Relaxed crystal structures

LiMg2AlS4 (Cmmm), relaxed in r2SCAN:
{"group": "Cmmm", "cell": {"a": 10.267, "b": 7.33, "c": 3.588}, "sites": [["Al", "2a", 0, 0, 0], ["Li", "2b", 0.5, 0, 0], ["Mg", "4f", 0.25, 0.25, 0.5], ["S", "4g", 0.2386, 0, 0], ["S", "4j", 0, 0.2299, 0.5]]}

LiMg2AlS4 (P3m1), relaxed in r2SCAN:
{"group": "P3m1", "cell": {"a": 3.722, "c": 12.525}, "sites": [["S", "1a", 0, 0, 0], ["Li", "1b", "1/3", "2/3", 0.0749], ["S", "1b", "1/3", "2/3", 0.285], ["Al", "1c", "2/3", "1/3", 0.3619], ["S", "1c", "2/3", "1/3", 0.532], ["Mg", "1a", 0, 0, 0.6456], ["S", "1b", "1/3", "2/3", 0.76], ["Mg", "1c", "2/3", "1/3", 0.8859]]}

LiAlS2 (P2/m), relaxed in r2SCAN:
{"group": "P2/m", "cell": {"a": 6.804, "b": 3.613, "c": 6.18, "beta": 88.03}, "sites": [["Li", "1a", 0, 0, 0], ["Li", "1e", 0.5, 0.5, 0], ["Al", "2n", 0.8192, 0.5, 0.3849], ["S", "2n", 0.1361, 0.5, 0.2586], ["S", "2m", 0.6649, 0, 0.2493]]}

Li2AlBS4 (I-4), relaxed in r2SCANh:
{"group": "I-4", "cell": {"a": 5.468, "c": 9.247}, "sites": [["B", "2a", 0, 0, 0], ["Li", "2b", 0, 0, 0.5], ["Al", "2c", 0, 0.5, 0.25], ["Li", "2d", 0, 0.5, 0.75], ["S", "8g", 0.199, 0.2183, 0.1164]]}
